Relaxed point defects in SbAsSe3 (Pnma)

Each is one defect in a periodic cell, named by the atoms that it adds and removes. Nearby atoms may have rearranged, and its site needn't be the most stable one. Unless it was free, the lattice is the bulk crystal's, which may come from another functional.

Mo in place of one As atom (As11MoSb12Se36, charge +3), loosely relaxed in r2SCAN+rVV10:
60
Lattice="9.6193 0 0 0 11.6165 0 0 0 13.8664" pbc="T T T"
Se 8.036 2.904 0.343
Se 8.058 6.761 0.359
Se 8.049 10.629 0.358
As 3.405 2.882 0.863
As 3.362 6.775 0.888
As 3.408 10.656 0.866
Se 4.864 0.987 1.706
Se 4.855 4.852 1.713
Se 4.85 8.772 1.705
Sb 0.261 0.969 1.841
Sb 0.227 4.835 1.841
Sb 0.213 8.72 1.825
Se 1.918 2.902 2.918
Se 1.91 6.783 2.918
Se 1.911 10.663 2.913
Se 6.797 6.783 3.886
Se 6.736 2.865 4.038
Se 6.754 10.668 4.067
Sb 5.128 4.858 4.673
Sb 5.101 8.677 4.748
Sb 5.05 0.982 5.113
Se 9.614 4.892 5.279
Se 0.005 8.694 5.261
Se 0.145 1.019 5.475
As 8.216 6.76 6.198
As 8.097 3.165 6.333
As 8.094 10.393 6.27
Se 3.112 2.799 6.648
Se 3.192 6.853 6.715
Se 3.094 10.712 6.689
Se 6.414 4.822 7.156
Se 6.413 8.764 7.152
Mo 1.374 0.921 7.446
Se 6.33 0.99 7.41
As 1.519 8.591 7.617
As 1.441 4.885 7.66
Se 0.066 2.822 8.487
Se 9.583 6.73 8.529
Se 0.1 10.809 8.524
Sb 4.543 2.86 8.903
Sb 4.511 10.685 8.983
Sb 4.38 6.748 9.247
Se 2.839 0.987 9.784
Se 2.736 4.8 9.926
Se 2.754 8.716 9.924
Se 7.726 0.948 10.946
Se 7.723 4.828 10.933
Se 7.734 8.694 10.929
Sb 9.4 2.884 11.977
Sb 9.443 6.763 12.018
Sb 9.389 10.644 11.983
Se 4.794 2.854 12.168
Se 4.784 6.736 12.16
Se 4.792 10.617 12.16
As 6.221 0.982 13.035
As 6.28 4.808 12.963
As 6.271 8.737 12.965
Se 1.595 0.977 13.479
Se 1.614 4.842 13.498
Se 1.618 8.7 13.49

Mo in place of one As atom (As11MoSb12Se36, charge +1, atomic moments summing to 1.8 μB), loosely relaxed in r2SCAN+rVV10:
60
Lattice="9.6193 0 0 0 11.6165 0 0 0 13.8664" pbc="T T T"
Se 8.044 10.648 0.342
Se 8.044 2.887 0.354
Se 8.036 6.767 0.377
As 3.406 2.889 0.782
As 3.407 6.765 0.771
As 3.408 10.636 0.785
Se 4.852 1.001 1.662
Se 4.846 4.879 1.657
Se 4.851 8.75 1.659
Sb 0.281 0.967 1.859
Sb 0.282 4.835 1.875
Sb 0.287 8.713 1.871
Se 1.934 2.912 2.917
Se 1.931 6.787 2.909
Se 1.939 10.658 2.909
Se 6.755 2.882 4.014
Se 6.735 6.775 4.004
Se 6.742 10.668 4.023
Sb 5.121 0.967 5.031
Sb 5.138 4.809 4.955
Sb 5.105 8.692 4.967
Se 9.585 4.883 5.294
Se 9.591 8.736 5.275
Se 0.034 0.979 5.394
As 8.19 6.747 6.227
As 8.17 10.586 6.242
As 8.187 2.893 6.293
Se 3.167 6.778 6.559
Se 3.102 2.812 6.66
Se 3.101 10.73 6.661
Se 6.36 0.981 7.345
Se 6.36 4.832 7.305
Se 6.321 8.739 7.3
Mo 1.487 0.963 7.548
As 1.417 4.877 7.675
As 1.422 8.703 7.673
Se 0.017 2.839 8.516
Se 0.039 10.675 8.54
Se 9.604 6.746 8.583
Sb 4.53 6.773 8.82
Sb 4.506 2.915 8.945
Sb 4.519 10.638 8.933
Se 2.837 0.965 9.797
Se 2.828 4.857 9.858
Se 2.845 8.686 9.853
Se 7.697 0.96 10.922
Se 7.699 4.838 10.941
Se 7.705 8.694 10.935
Sb 9.36 10.648 11.933
Sb 9.358 2.905 11.953
Sb 9.375 6.774 11.998
Se 4.794 2.872 12.203
Se 4.789 6.737 12.184
Se 4.794 10.603 12.191
As 6.244 0.978 13.073
As 6.246 4.867 13.066
As 6.246 8.723 13.06
Se 1.602 0.974 13.475
Se 1.599 4.841 13.478
Se 1.601 8.719 13.471

Mo in place of one As atom (As11MoSb12Se36, charge -1, atomic moments summing to 1.8 μB), relaxed in r2SCAN+rVV10:
60
Lattice="9.6193 0 0 0 11.6165 0 0 0 13.8664" pbc="T T T"
Se 8.118 2.902 0.373
Se 8.113 6.764 0.359
Se 8.121 10.642 0.382
As 3.476 6.764 0.748
As 3.484 2.903 0.75
As 3.488 10.615 0.754
Se 4.913 1.004 1.638
Se 4.896 4.866 1.66
Se 4.903 8.765 1.66
Sb 0.289 0.977 1.931
Sb 0.368 4.844 1.879
Sb 0.365 8.725 1.88
Se 1.987 2.917 2.915
Se 2.014 6.792 2.907
Se 1.989 10.668 2.914
Se 6.839 2.901 3.976
Se 6.701 6.778 4.03
Se 6.814 10.661 3.986
Sb 5.23 0.966 4.945
Sb 5.169 4.783 5.017
Sb 5.142 8.696 5.065
Se 9.581 4.917 5.285
Se 9.58 8.74 5.271
Se 0.168 0.977 5.508
As 8.239 2.861 6.307
As 8.139 6.731 6.299
As 8.222 10.631 6.254
Se 2.945 2.891 6.402
Se 3.238 6.759 6.479
Se 2.99 10.684 6.454
Se 6.409 0.998 7.276
Se 6.423 4.806 7.331
Se 6.363 8.771 7.365
As 1.354 4.883 7.636
As 1.361 8.687 7.617
Mo 1.701 0.967 7.739
Se 0.026 2.864 8.521
Se 0.057 10.638 8.516
Se 9.524 6.764 8.579
Sb 4.002 2.56 8.774
Sb 4.5 6.77 8.782
Sb 4.038 10.977 8.815
Se 2.78 4.838 9.828
Se 2.803 8.685 9.814
Se 2.236 0.928 10.341
Se 7.814 0.957 10.948
Se 7.757 4.82 10.956
Se 7.766 8.707 10.958
Sb 9.412 6.777 11.949
Sb 9.479 2.871 11.952
Sb 9.499 10.69 11.951
Se 4.873 2.856 12.195
Se 4.857 6.733 12.185
Se 4.888 10.615 12.191
As 6.335 0.991 13.096
As 6.315 4.853 13.063
As 6.328 8.746 13.062
Se 1.578 0.976 13.524
Se 1.679 4.855 13.473
Se 1.68 8.706 13.47

Mo in place of one As atom (As11MoSb12Se36, charge -3), relaxed in r2SCAN+rVV10:
60
Lattice="9.6193 0 0 0 11.6165 0 0 0 13.8664" pbc="T T T"
Se 8.093 6.761 0.307
Se 8.084 2.91 0.39
Se 8.086 10.635 0.384
As 3.425 6.757 0.747
As 3.45 2.925 0.775
As 3.463 10.603 0.76
Se 4.884 1 1.656
Se 4.847 4.846 1.684
Se 4.87 8.785 1.668
Sb 0.314 4.834 1.85
Sb 0.315 8.733 1.845
Sb 0.096 0.975 1.939
Se 1.901 2.898 2.895
Se 1.97 6.792 2.891
Se 1.909 10.678 2.88
Se 6.891 2.906 4.007
Se 6.717 6.78 3.992
Se 6.889 10.67 4.017
Sb 5.275 0.967 4.991
Sb 5.196 4.786 5.047
Sb 5.21 8.705 5.078
Se 0.006 4.9 5.261
Se 9.617 8.759 5.257
Se 0.274 0.982 5.598
As 8.309 2.869 6.331
As 8.151 6.736 6.284
As 8.291 10.658 6.286
Se 3.025 2.892 6.377
Se 3.349 6.757 6.446
Se 3.037 10.677 6.384
Se 6.457 0.995 7.305
Se 6.487 4.824 7.327
Se 6.459 8.733 7.362
As 1.39 4.898 7.613
As 1.402 8.649 7.578
Mo 1.844 0.951 7.877
Se 0.132 2.874 8.536
Se 9.477 6.76 8.548
Se 0.172 10.634 8.528
Sb 3.918 2.534 8.789
Sb 4.527 6.774 8.802
Sb 3.921 10.986 8.781
Se 2.769 4.891 9.809
Se 2.778 8.633 9.795
Se 2.023 0.969 10.589
Se 7.684 4.8 10.917
Se 7.71 8.721 10.921
Se 7.824 0.964 10.955
Sb 9.309 6.773 11.844
Sb 9.586 2.803 11.888
Sb 9.608 10.755 11.863
Se 4.849 2.842 12.197
Se 4.822 6.732 12.188
Se 4.875 10.628 12.187
As 6.294 4.827 13.024
As 6.316 8.764 13.042
As 6.332 0.989 13.139
Se 1.682 4.862 13.47
Se 1.676 8.69 13.458
Se 1.471 0.977 13.578

Mo in place of one As atom (As11MoSb12Se36, charge -2, atomic moments summing to 0.9 μB), relaxed in r2SCAN+rVV10:
60
Lattice="9.6193 0 0 0 11.6165 0 0 0 13.8664" pbc="T T T"
Se 8.121 6.768 0.341
Se 8.113 2.912 0.401
Se 8.114 10.635 0.398
As 3.468 6.759 0.747
As 3.487 2.911 0.765
As 3.499 10.616 0.752
Se 4.908 1.005 1.657
Se 4.888 4.859 1.669
Se 4.905 8.778 1.656
Sb 0.35 4.84 1.859
Sb 0.364 8.727 1.867
Sb 0.212 0.982 1.955
Se 1.962 2.913 2.906
Se 2.015 6.791 2.902
Se 1.969 10.673 2.89
Se 6.843 2.891 3.982
Se 6.714 6.776 3.987
Se 6.818 10.677 4.007
Sb 5.229 0.969 5.009
Sb 5.196 4.771 5.013
Sb 5.18 8.695 5.057
Se 9.601 4.901 5.266
Se 9.582 8.757 5.252
Se 0.214 0.969 5.554
As 8.272 2.85 6.324
As 8.118 6.728 6.281
As 8.241 10.643 6.28
Se 2.984 2.899 6.388
Se 3.009 10.684 6.361
Se 3.24 6.748 6.473
Se 6.431 1.007 7.313
Se 6.457 4.825 7.319
Se 6.406 8.729 7.353
As 1.36 4.875 7.577
As 1.354 8.677 7.565
Mo 1.78 0.945 7.795
Se 0.066 2.847 8.515
Se 9.513 6.767 8.528
Se 0.103 10.637 8.519
Sb 3.872 2.539 8.832
Sb 4.468 6.766 8.793
Sb 3.909 10.981 8.765
Se 2.728 4.857 9.829
Se 2.762 8.673 9.798
Se 2.086 0.988 10.516
Se 7.749 4.812 10.938
Se 7.767 8.717 10.945
Se 7.84 0.964 10.973
Sb 9.564 2.834 11.941
Sb 9.384 6.774 11.913
Sb 9.563 10.714 11.939
Se 4.884 2.856 12.2
Se 4.855 6.734 12.182
Se 4.9 10.626 12.187
As 6.33 4.842 13.039
As 6.337 8.76 13.049
As 6.353 0.999 13.119
Se 1.696 4.861 13.47
Se 1.693 8.701 13.463
Se 1.533 0.976 13.563

Mo in place of one As atom (As11MoSb12Se36, atomic moments summing to 2.5 μB), relaxed in r2SCAN+rVV10:
60
Lattice="9.6193 0 0 0 11.6165 0 0 0 13.8664" pbc="T T T"
Se 8.047 10.645 0.347
Se 8.045 2.885 0.352
Se 8.036 6.769 0.379
As 3.409 2.888 0.766
As 3.405 6.762 0.753
As 3.41 10.635 0.772
Se 4.845 1.004 1.656
Se 4.836 4.883 1.657
Se 4.84 8.75 1.659
Sb 0.282 0.97 1.864
Sb 0.286 4.838 1.879
Sb 0.286 8.717 1.87
Se 1.931 2.917 2.913
Se 1.932 6.791 2.899
Se 1.933 10.66 2.909
Se 6.738 2.894 4.024
Se 6.704 6.772 4.018
Se 6.737 10.667 4.022
Sb 5.098 4.818 5.007
Sb 5.084 8.691 5
Sb 5.106 0.971 5.058
Se 9.603 4.897 5.286
Se 9.599 8.734 5.266
Se 0.046 0.981 5.387
As 8.211 6.751 6.208
As 8.172 10.6 6.212
As 8.192 2.89 6.273
Se 3.222 6.777 6.517
Se 3.147 2.823 6.634
Se 3.143 10.719 6.664
Se 6.395 0.975 7.348
Se 6.378 4.826 7.318
Se 6.337 8.743 7.307
Mo 1.496 0.949 7.563
As 1.387 4.86 7.705
As 1.398 8.715 7.705
Se 9.613 2.866 8.528
Se 0.015 10.635 8.55
Se 9.569 6.747 8.601
Sb 4.527 6.769 8.784
Sb 4.52 2.911 8.898
Sb 4.532 10.63 8.917
Se 2.857 0.963 9.796
Se 2.846 4.842 9.857
Se 2.849 8.679 9.854
Se 7.686 0.954 10.926
Se 7.69 8.696 10.945
Se 7.687 4.836 10.95
Sb 9.348 2.904 11.932
Sb 9.353 10.646 11.92
Sb 9.367 6.778 11.987
Se 4.8 2.871 12.211
Se 4.794 6.737 12.189
Se 4.797 10.601 12.205
As 6.246 0.984 13.09
As 6.242 4.867 13.084
As 6.243 8.723 13.081
Se 1.599 0.976 13.471
Se 1.592 4.845 13.468
Se 1.597 8.723 13.46

Mo in place of one As atom (As11MoSb12Se36, charge +2, atomic moments summing to 1 μB), loosely relaxed in r2SCAN+rVV10:
60
Lattice="9.6193 0 0 0 11.6165 0 0 0 13.8664" pbc="T T T"
Se 8.047 2.888 0.336
Se 8.045 10.642 0.334
Se 8.038 6.771 0.357
As 3.419 2.882 0.799
As 3.411 6.773 0.813
As 3.424 10.639 0.809
Se 4.87 1.008 1.682
Se 4.858 4.858 1.681
Se 4.859 8.758 1.681
Sb 0.265 0.958 1.843
Sb 0.267 4.827 1.858
Sb 0.266 8.716 1.855
Se 1.931 2.901 2.902
Se 1.93 6.781 2.909
Se 1.943 10.66 2.902
Se 6.717 6.794 3.981
Se 6.769 2.883 4.072
Se 6.724 10.669 4.072
Sb 5.102 4.848 4.86
Sb 5.072 8.689 4.958
Sb 5.058 0.965 5.093
Se 9.581 4.899 5.28
Se 9.569 8.749 5.282
Se 0.049 0.962 5.456
As 8.174 6.773 6.214
As 8.119 3.049 6.271
As 8.095 10.542 6.271
Se 3.228 6.74 6.599
Se 3.094 2.832 6.659
Se 3.121 10.725 6.664
Se 6.406 4.772 7.21
Se 6.322 8.717 7.293
Se 6.342 0.988 7.376
Mo 1.423 0.991 7.485
As 1.407 8.698 7.633
As 1.449 4.931 7.662
Se 0.057 2.804 8.487
Se 0.086 10.676 8.542
Se 9.589 6.758 8.568
Sb 4.518 10.672 8.946
Sb 4.484 2.894 8.965
Sb 4.442 6.784 8.971
Se 2.812 0.967 9.788
Se 2.775 4.844 9.885
Se 2.831 8.704 9.869
Se 7.704 0.958 10.933
Se 7.704 4.833 10.935
Se 7.705 8.696 10.928
Sb 9.368 10.647 11.936
Sb 9.385 2.903 11.958
Sb 9.397 6.772 11.995
Se 4.79 2.86 12.176
Se 4.787 6.735 12.172
Se 4.787 10.611 12.166
As 6.248 4.849 13.028
As 6.247 8.725 13.031
As 6.23 0.97 13.06
Se 1.602 0.974 13.472
Se 1.605 4.842 13.478
Se 1.624 8.712 13.488

Mo in place of one As atom (As11MoSb12Se36, charge +3), relaxed in HSE06:
60
Lattice="9.6193 0 0 0 11.6165 0 0 0 13.8664" pbc="T T T"
Se 8.052 2.917 0.325
Se 8.068 10.62 0.337
Se 8.086 6.763 0.365
As 3.393 2.864 0.918
As 3.392 10.672 0.91
As 3.341 6.782 0.951
Se 4.822 0.976 1.732
Se 4.799 8.779 1.738
Sb 0.264 0.965 1.808
Sb 0.188 4.834 1.773
Se 4.803 4.833 1.76
Sb 0.176 8.71 1.768
Se 1.879 2.9 2.872
Se 1.849 6.776 2.884
Se 1.867 10.663 2.868
Se 6.762 6.784 3.923
Se 6.692 2.865 4.106
Se 6.752 10.666 4.129
Sb 5.115 4.857 4.684
Sb 5.102 8.684 4.764
Sb 5.002 0.998 5.184
Se 9.565 4.913 5.263
Se 9.587 8.661 5.254
Se 0.137 1.017 5.524
As 8.22 6.762 6.207
As 8.088 10.349 6.23
As 8.123 3.211 6.326
Se 3.133 2.781 6.62
Se 3.045 10.732 6.679
Se 3.205 6.912 6.76
Se 6.409 4.796 7.147
Se 6.389 8.78 7.137
Se 6.306 0.976 7.428
Mo 1.338 0.911 7.483
As 1.474 4.873 7.704
As 1.586 8.517 7.657
Se 0.093 2.873 8.486
Se 9.616 6.69 8.524
Se 0.095 10.888 8.556
Sb 4.583 2.839 8.806
Sb 4.513 10.707 8.872
Sb 4.42 6.746 9.299
Se 2.892 1 9.721
Se 2.763 4.8 9.884
Se 2.788 8.698 9.905
Se 7.762 0.94 10.976
Se 7.767 4.827 10.969
Se 7.783 8.699 10.967
Sb 9.408 2.886 12.003
Sb 9.41 10.649 12.009
Se 4.846 2.848 12.127
Se 4.821 6.739 12.127
Sb 9.491 6.768 12.079
Se 4.84 10.634 12.12
As 6.286 4.775 12.911
As 6.278 8.764 12.91
As 6.233 0.975 12.977
Se 1.577 0.976 13.479
Se 1.594 4.844 13.489
Se 1.598 8.684 13.489

Mo in place of one As atom (As11MoSb12Se36, charge +2, atomic moments summing to 1 μB), loosely relaxed in HSE06:
60
Lattice="9.6193 0 0 0 11.6165 0 0 0 13.8664" pbc="T T T"
Se 8.05 10.636 0.35
Se 8.06 2.891 0.353
Se 8.054 6.772 0.371
As 3.405 2.881 0.844
As 3.406 10.634 0.841
As 3.395 6.774 0.854
Se 4.815 1.008 1.692
Se 4.811 4.856 1.704
Se 4.809 8.751 1.701
Sb 0.264 0.967 1.812
Sb 0.252 4.837 1.807
Sb 0.265 8.714 1.819
Se 1.896 2.908 2.861
Se 1.9 6.779 2.872
Se 1.908 10.662 2.862
Se 6.739 6.805 3.984
Se 6.777 2.885 4.071
Se 6.708 10.671 4.091
Sb 5.147 4.845 4.829
Sb 5.118 8.703 4.951
Sb 5.118 0.971 5.089
Se 9.572 4.927 5.289
Se 9.542 8.752 5.313
Se 0.046 0.9 5.495
As 8.196 6.794 6.23
As 8.128 3.103 6.284
As 8.108 10.547 6.328
Se 3.229 6.67 6.629
Se 3.106 10.764 6.641
Se 3.039 2.803 6.652
Se 6.443 4.736 7.173
Se 6.297 8.703 7.285
Se 6.342 1 7.368
Mo 1.41 1.001 7.482
As 1.49 4.935 7.641
As 1.417 8.721 7.629
Se 0.06 2.788 8.458
Se 0.013 6.773 8.526
Se 0.083 10.641 8.512
Sb 4.422 2.881 8.931
Sb 4.518 10.682 8.859
Sb 4.412 6.773 8.971
Se 2.808 0.954 9.74
Se 2.847 8.717 9.836
Se 2.751 4.827 9.863
Se 7.732 0.959 10.988
Se 7.742 4.838 10.994
Se 7.728 8.697 10.99
Sb 9.39 2.898 12.02
Sb 9.362 10.647 12.002
Sb 9.399 6.772 12.051
Se 4.839 2.87 12.165
Se 4.826 6.736 12.169
Se 4.834 10.616 12.167
As 6.234 0.974 13.029
As 6.255 4.855 12.999
As 6.252 8.731 13.01
Se 1.587 0.972 13.486
Se 1.587 4.851 13.477
Se 1.613 8.712 13.496

Mo in place of one As atom (As11MoSb12Se36, charge +1, atomic moments summing to 1.8 μB), relaxed in HSE06:
60
Lattice="9.6193 0 0 0 11.6165 0 0 0 13.8664" pbc="T T T"
Se 8.048 10.647 0.345
Se 8.046 2.881 0.357
Se 8.041 6.765 0.38
As 3.405 2.885 0.771
As 3.403 6.761 0.766
As 3.403 10.633 0.775
Se 4.808 0.996 1.655
Se 4.799 4.879 1.656
Se 4.804 8.747 1.655
Sb 0.299 0.968 1.827
Sb 0.302 4.836 1.842
Sb 0.303 8.715 1.837
Se 1.924 2.91 2.861
Se 1.918 6.787 2.858
Se 1.93 10.658 2.855
Se 6.748 2.875 4.041
Se 6.739 6.774 4.034
Se 6.739 10.672 4.055
Sb 5.154 0.97 5.049
Sb 5.179 4.813 4.978
Sb 5.141 8.695 4.978
Se 9.553 4.882 5.318
Se 9.552 8.733 5.301
Se 0.016 0.972 5.422
As 8.186 6.744 6.242
As 8.202 2.885 6.317
As 8.177 10.586 6.271
Se 3.178 6.769 6.559
Se 3.087 2.801 6.66
Se 3.089 10.73 6.659
Se 6.359 0.99 7.338
Se 6.354 4.833 7.299
Se 6.308 8.745 7.288
Mo 1.498 0.965 7.55
As 1.426 4.887 7.662
As 1.426 8.706 7.664
Se 0.047 2.849 8.491
Se 0.067 10.669 8.516
Se 0.016 6.747 8.564
Sb 4.499 6.771 8.789
Sb 4.475 2.902 8.903
Sb 4.484 10.649 8.896
Se 2.835 0.967 9.779
Se 2.837 4.846 9.813
Se 2.851 8.695 9.812
Se 7.707 0.961 10.977
Se 7.713 4.837 10.997
Se 7.717 8.695 10.99
Sb 9.338 2.904 11.997
Sb 9.356 6.775 12.038
Sb 9.338 10.648 11.98
Se 4.838 2.876 12.201
Se 4.833 6.74 12.194
Se 4.838 10.605 12.19
As 6.243 0.983 13.079
As 6.246 4.868 13.075
As 6.247 8.73 13.07
Se 1.596 0.977 13.477
Se 1.592 4.844 13.479
Se 1.591 8.721 13.472

Mo in place of one As atom (As11MoSb12Se36, atomic moments summing to 2.6 μB), relaxed in HSE06:
60
Lattice="9.6193 0 0 0 11.6165 0 0 0 13.8664" pbc="T T T"
Se 8.049 2.881 0.35
Se 8.052 10.645 0.347
Se 8.043 6.765 0.378
As 3.4 6.759 0.746
As 3.405 2.884 0.751
As 3.405 10.633 0.758
Se 4.801 1.001 1.645
Se 4.788 4.882 1.652
Se 4.793 8.749 1.652
Sb 0.301 0.97 1.834
Sb 0.306 4.838 1.848
Sb 0.303 8.719 1.84
Se 1.92 6.789 2.849
Se 1.924 2.913 2.858
Se 1.924 10.659 2.855
Se 6.732 2.889 4.055
Se 6.7 6.774 4.051
Se 6.736 10.668 4.06
Sb 5.142 4.822 5.036
Sb 5.118 8.693 5.025
Sb 5.145 0.976 5.074
Se 9.563 4.901 5.3
Se 9.559 8.729 5.282
Se 0.024 0.973 5.407
As 8.208 6.752 6.224
As 8.177 10.594 6.234
As 8.203 2.883 6.296
Se 3.244 6.777 6.516
Se 3.143 2.814 6.63
Se 3.138 10.72 6.658
Se 6.395 0.984 7.342
Se 6.375 4.822 7.317
Se 6.328 8.752 7.303
Mo 1.507 0.949 7.56
As 1.391 4.862 7.688
As 1.403 8.722 7.693
Se 0.016 2.889 8.51
Se 0.037 10.617 8.539
Se 9.604 6.747 8.582
Sb 4.501 6.768 8.755
Sb 4.486 2.9 8.859
Sb 4.496 10.638 8.879
Se 2.864 0.963 9.781
Se 2.856 4.84 9.81
Se 2.858 8.683 9.811
Se 7.695 0.957 10.979
Se 7.698 4.834 11.001
Se 7.701 8.698 10.997
Sb 9.327 2.904 11.973
Sb 9.346 6.777 12.022
Sb 9.33 10.647 11.964
Se 4.84 2.874 12.217
Se 4.836 6.739 12.203
Se 4.838 10.602 12.21
As 6.245 0.988 13.099
As 6.243 4.868 13.095
As 6.244 8.73 13.094
Se 1.59 0.979 13.473
Se 1.584 4.848 13.472
Se 1.585 8.724 13.465

Mo in place of one As atom (As11MoSb12Se36, charge -1, atomic moments summing to 1.8 μB), loosely relaxed in HSE06:
60
Lattice="9.6193 0 0 0 11.6165 0 0 0 13.8664" pbc="T T T"
Se 8.114 2.876 0.358
Se 8.107 6.768 0.364
Se 8.082 10.605 0.387
As 3.451 2.907 0.758
As 3.433 6.763 0.772
As 3.435 10.603 0.804
Se 4.836 1.02 1.647
Se 4.808 4.849 1.666
Se 4.811 8.743 1.691
Sb 0.335 4.854 1.84
Sb 0.306 8.724 1.844
Sb 0.256 0.963 1.861
Se 1.931 2.901 2.809
Se 1.964 6.78 2.841
Se 1.933 10.666 2.86
Se 6.845 2.914 3.958
Se 6.667 6.839 4.002
Se 6.84 10.657 3.989
Sb 5.34 0.979 4.933
Sb 5.252 4.828 4.999
Sb 5.213 8.757 5.126
Se 9.599 5.006 5.274
Se 0.061 8.843 5.336
Se 0.185 0.993 5.518
Se 2.847 2.949 6.216
As 8.171 6.713 6.334
As 8.291 10.692 6.328
As 8.256 2.815 6.355
Se 3.245 6.784 6.491
Se 3.187 10.811 6.838
Se 6.508 1.077 7.255
Se 6.519 4.864 7.273
Se 6.383 8.802 7.4
As 1.337 4.935 7.484
As 1.412 8.825 7.502
Mo 1.658 1.099 7.727
Sb 3.861 2.615 8.543
Se 0.012 2.95 8.5
Se 9.558 6.799 8.486
Se 0.068 10.712 8.488
Sb 4.456 6.668 8.774
Sb 4.274 10.578 9.243
Se 2.761 4.763 9.736
Se 2.866 8.511 9.901
Se 2.451 0.55 10.235
Se 7.803 0.95 11.002
Se 7.732 4.819 10.993
Se 7.725 8.698 10.998
Sb 9.415 2.899 11.991
Sb 9.34 6.774 11.969
Sb 9.474 10.685 12.033
Se 4.894 2.861 12.156
Se 4.863 6.69 12.173
Se 4.9 10.593 12.259
As 6.259 4.845 13.031
As 6.303 1.019 13.085
As 6.329 8.709 13.062
Se 1.535 0.943 13.482
Se 1.613 4.858 13.466
Se 1.633 8.714 13.494

Mo in place of one As atom (As11MoSb12Se36, charge -3), relaxed in HSE06:
60
Lattice="9.6193 0 0 0 11.6165 0 0 0 13.8664" pbc="T T T"
Se 8.095 6.774 0.275
Se 8.134 2.927 0.389
Se 8.11 10.617 0.381
As 3.404 6.759 0.81
As 3.426 10.595 0.841
As 3.424 2.93 0.871
Se 4.819 1.005 1.688
Se 4.796 4.81 1.726
Se 4.823 8.794 1.695
Sb 9.549 1.005 1.788
Sb 0.308 4.855 1.821
Sb 0.316 8.748 1.824
Se 1.844 2.892 2.828
Se 1.876 10.687 2.805
Se 1.966 6.797 2.863
Se 6.92 2.887 4.011
Se 6.682 6.764 3.96
Se 6.884 10.661 4.048
Sb 5.343 0.971 4.984
Sb 5.3 4.777 5.006
Sb 5.276 8.686 5.099
Se 0.015 4.843 5.313
Se 0.011 8.854 5.292
Se 0.29 0.973 5.676
As 8.374 2.819 6.408
Se 2.967 2.877 6.409
As 8.156 6.647 6.407
Se 3.009 10.687 6.408
As 8.334 10.654 6.361
Se 3.316 6.734 6.452
Se 6.414 1.033 7.315
Se 6.538 4.861 7.31
Se 6.479 8.687 7.363
As 1.433 4.856 7.536
As 1.424 8.708 7.458
Mo 1.873 0.955 7.901
Se 0.168 2.866 8.53
Se 9.503 6.752 8.495
Se 0.21 10.621 8.51
Sb 3.941 2.572 8.747
Sb 3.943 10.968 8.745
Sb 4.415 6.784 8.809
Se 2.77 4.864 9.79
Se 2.789 8.663 9.767
Se 1.948 0.953 10.583
Se 7.687 4.817 10.937
Se 7.707 8.72 10.943
Se 7.867 0.97 11.03
Sb 0.041 2.759 11.924
Sb 9.267 6.77 11.853
Sb 0.02 10.777 11.905
Se 4.892 2.837 12.167
Se 4.827 6.739 12.167
Se 4.924 10.675 12.155
As 6.265 4.857 12.942
As 6.301 8.776 12.974
As 6.303 0.997 13.104
Se 1.432 0.97 13.543
Se 1.672 4.899 13.498
Se 1.68 8.675 13.497

Mo in place of one As atom (As11MoSb12Se36, charge -2, atomic moments summing to 0.9 μB), relaxed in HSE06:
60
Lattice="9.6193 0 0 0 11.6165 0 0 0 13.8664" pbc="T T T"
Se 8.134 6.773 0.329
Se 8.131 2.915 0.402
Se 8.122 10.625 0.389
As 3.484 2.928 0.799
As 3.448 6.756 0.767
As 3.485 10.604 0.766
Se 4.859 1.01 1.653
Se 4.821 4.845 1.696
Se 4.843 8.788 1.675
Sb 0.344 4.856 1.82
Sb 0.357 8.729 1.828
Sb 0.195 0.992 1.906
Se 1.933 2.905 2.841
Se 1.952 10.686 2.816
Se 1.983 6.799 2.854
Se 6.843 2.896 3.958
Se 6.692 6.772 3.992
Se 6.821 10.672 4.027
Sb 5.318 0.988 5.002
Sb 5.282 4.769 5.034
Sb 5.255 8.697 5.107
Se -0.001 4.912 5.289
Se 9.579 8.792 5.281
Se 0.225 0.943 5.587
As 8.293 10.624 6.345
Se 2.985 10.684 6.344
As 8.316 2.799 6.389
Se 2.942 2.905 6.407
As 8.159 6.669 6.353
Se 3.227 6.724 6.493
Se 6.464 1.061 7.312
Se 6.525 4.845 7.32
Se 6.429 8.719 7.378
As 1.402 4.835 7.498
As 1.367 8.689 7.488
Mo 1.78 0.927 7.781
Se 0.077 2.834 8.486
Se 9.548 6.768 8.476
Se 0.132 10.615 8.5
Sb 3.885 10.971 8.71
Sb 3.814 2.508 8.847
Sb 4.378 6.77 8.807
Se 2.71 4.833 9.8
Se 2.75 8.687 9.763
Se 2.071 1.039 10.488
Se 7.869 0.97 11.035
Se 7.744 4.826 10.979
Se 7.758 8.717 10.989
Sb 9.348 6.773 11.924
Sb 9.57 2.82 12.028
Sb 9.533 10.711 12.023
Se 4.93 2.866 12.193
Se 4.874 6.737 12.193
Se 4.941 10.639 12.17
As 6.324 4.86 13.001
As 6.325 8.771 13.026
As 6.331 1.013 13.102
Se 1.481 0.973 13.52
Se 1.679 4.878 13.479
Se 1.673 8.699 13.474
